Relaxed structures: I4/mmm NbGa3(112) on P63/mmc Mg(10-10)

3 cells of NbGa3(112) on 5 of Mg(10-10), with [11-1] along [0001]; the film is strained by +2.7% and −2.0% in the plane and −0.1% along its normal. The learned potential PET-MAD placed the film on the substrate, for up to three pairs of terminations. DFT then relaxed up to 6 Å on each side of the interface, with the rest of the substrate held and the rest of the film rigid, and the same atoms of each slab alone.

The interface (54 Ga, 50 Mg and 18 Nb atoms), relaxed in r2SCAN+rVV10:
122
Lattice="0 5.2365 0 -15.7088 0 0 0 0 40.32" pbc="T T F"
Mg -12.571 3.925 7.408
Mg -9.429 3.925 7.408
Mg -6.287 3.925 7.408
Mg -3.146 3.925 7.408
Mg -0.004 3.925 7.408
Mg -14.142 1.307 8.171
Mg -11 1.307 8.171
Mg -7.858 1.307 8.171
Mg -4.717 1.307 8.171
Mg -1.575 1.307 8.171
Mg -14.141 3.926 10.098
Mg -10.999 3.926 10.098
Mg -7.857 3.926 10.098
Mg -4.716 3.926 10.098
Mg -1.574 3.926 10.098
Mg -12.569 1.31 10.95
Mg -9.427 1.31 10.95
Mg -6.285 1.31 10.95
Mg -3.144 1.31 10.95
Mg -0.002 1.31 10.95
Mg -12.567 3.927 12.804
Mg -9.425 3.927 12.804
Mg -6.284 3.927 12.804
Mg -3.142 3.927 12.804
Mg 0 3.927 12.804
Mg -14.138 1.309 13.711
Mg -10.996 1.309 13.711
Mg -7.854 1.309 13.711
Mg -4.713 1.309 13.711
Mg -1.571 1.309 13.711
Mg -7.856 3.933 15.589
Mg -14.135 3.946 15.673
Mg -1.575 3.948 15.676
Mg -10.996 3.951 15.653
Mg -4.715 3.952 15.656
Mg -9.442 1.306 16.346
Mg -6.269 1.306 16.346
Mg -0.001 1.31 16.346
Mg -12.559 1.329 16.354
Mg -3.151 1.333 16.35
Mg -9.348 3.627 18.422
Mg -6.371 3.622 18.427
Mg -15.706 3.437 18.597
Mg -12.515 3.547 18.552
Mg -3.197 3.538 18.561
Mg -14.124 0.822 18.845
Mg -1.59 0.816 18.841
Mg -7.857 0.997 18.839
Mg -10.984 0.929 18.949
Mg -4.725 0.922 18.942
Ga -10.513 4.387 20.905
Ga -5.253 4.418 20.918
Ga -0.026 4.899 21.02
Ga -9.194 2.036 21.105
Ga -6.561 2.046 21.107
Ga -11.895 2.103 21.215
Ga -3.873 2.117 21.219
Ga -14.445 2.268 21.166
Ga -1.323 2.273 21.163
Nb -7.883 4.64 21.225
Nb -13.118 4.753 21.289
Nb -2.646 4.762 21.291
Ga -14.424 0.746 23.445
Ga -11.795 0.704 23.442
Ga -9.194 0.665 23.394
Ga -6.572 0.667 23.396
Ga -3.969 0.708 23.444
Ga -1.34 0.75 23.444
Ga -7.883 3.196 23.397
Ga -13.121 3.294 23.466
Nb -10.5 3.341 23.457
Nb -5.265 3.342 23.458
Ga -2.643 3.3 23.467
Nb -0.028 3.393 23.464
Ga -10.496 1.896 25.7
Nb -7.883 1.911 25.733
Ga -5.269 1.898 25.701
Ga -0.028 1.941 25.714
Ga -11.802 4.537 25.739
Ga -9.187 4.532 25.719
Ga -6.578 4.533 25.719
Ga -3.962 4.538 25.74
Ga -14.429 4.559 25.734
Ga -1.335 4.56 25.734
Nb -13.114 1.923 25.75
Nb -2.65 1.924 25.75
Ga -13.12 0.51 28.007
Nb -10.501 0.507 28.006
Ga -7.884 0.51 28.007
Nb -5.265 0.507 28.006
Ga -2.648 0.51 28.007
Nb -0.029 0.507 28.006
Ga -14.421 3.124 28.006
Ga -11.814 3.124 28.006
Ga -9.185 3.124 28.006
Ga -6.578 3.124 28.006
Ga -3.949 3.124 28.006
Ga -1.341 3.124 28.006
Ga -14.414 1.715 30.316
Ga -11.819 1.717 30.311
Ga -9.178 1.715 30.316
Ga -6.583 1.717 30.311
Ga -3.942 1.715 30.316
Ga -1.347 1.717 30.311
Nb -13.117 4.3 30.274
Nb -7.88 4.3 30.274
Nb -2.644 4.3 30.274
Ga -10.498 4.418 30.284
Ga -5.262 4.418 30.284
Ga -0.026 4.418 30.284
Nb -10.497 2.915 32.41
Nb -5.261 2.915 32.41
Nb -0.025 2.915 32.41
Ga -14.453 0.261 32.595
Ga -11.772 0.275 32.593
Ga -9.217 0.261 32.595
Ga -6.536 0.275 32.593
Ga -3.981 0.261 32.595
Ga -1.3 0.275 32.593
Ga -13.118 2.886 32.984
Ga -7.882 2.886 32.984
Ga -2.646 2.886 32.984

The strained slab of I4/mmm NbGa3(112) alone (54 Ga and 18 Nb atoms), relaxed in r2SCAN+rVV10:
72
Lattice="0 5.2365 0 -15.7088 0 0 0 0 25.6" pbc="T T F"
Ga -10.499 4.687 6.743
Ga -5.263 4.687 6.743
Ga -0.027 4.687 6.743
Ga -14.392 2.135 7.065
Ga -11.846 2.136 7.065
Ga -9.156 2.135 7.065
Ga -6.61 2.136 7.065
Ga -3.919 2.135 7.065
Ga -1.373 2.136 7.065
Nb -13.118 4.699 7.236
Nb -7.881 4.699 7.236
Nb -2.645 4.699 7.236
Ga -14.436 0.681 9.343
Ga -11.8 0.682 9.343
Ga -9.2 0.681 9.343
Ga -6.564 0.682 9.343
Ga -3.963 0.681 9.343
Ga -1.328 0.682 9.343
Ga -13.119 3.206 9.37
Ga -7.882 3.206 9.37
Ga -2.646 3.206 9.37
Nb -10.501 3.333 9.385
Nb -5.264 3.333 9.385
Nb -0.028 3.333 9.385
Ga -10.501 1.888 11.626
Ga -5.265 1.888 11.626
Ga -0.029 1.888 11.626
Ga -14.428 4.523 11.647
Ga -11.81 4.524 11.647
Ga -9.192 4.523 11.647
Ga -6.574 4.524 11.647
Ga -3.956 4.523 11.647
Ga -1.337 4.524 11.647
Nb -13.119 1.902 11.686
Nb -7.883 1.902 11.686
Nb -2.647 1.902 11.686
Ga -13.122 0.494 13.932
Nb -10.503 0.49 13.931
Ga -7.886 0.494 13.932
Nb -5.266 0.49 13.931
Ga -2.649 0.494 13.932
Nb -0.03 0.49 13.931
Ga -14.423 3.107 13.931
Ga -11.815 3.107 13.931
Ga -9.187 3.107 13.931
Ga -6.579 3.107 13.931
Ga -3.95 3.107 13.931
Ga -1.343 3.107 13.931
Ga -14.416 1.698 16.241
Ga -11.821 1.7 16.236
Ga -9.179 1.698 16.241
Ga -6.584 1.7 16.236
Ga -3.943 1.698 16.241
Ga -1.348 1.7 16.236
Nb -13.118 4.283 16.199
Nb -7.882 4.283 16.199
Nb -2.646 4.283 16.199
Ga -10.5 4.401 16.209
Ga -5.263 4.401 16.209
Ga -0.027 4.401 16.209
Nb -10.499 2.898 18.335
Nb -5.262 2.898 18.335
Nb -0.026 2.898 18.335
Ga -14.455 0.244 18.52
Ga -9.219 0.244 18.52
Ga -3.982 0.244 18.52
Ga -11.774 0.258 18.518
Ga -6.538 0.258 18.518
Ga -1.301 0.258 18.518
Ga -13.12 2.869 18.91
Ga -7.883 2.869 18.91
Ga -2.647 2.869 18.91
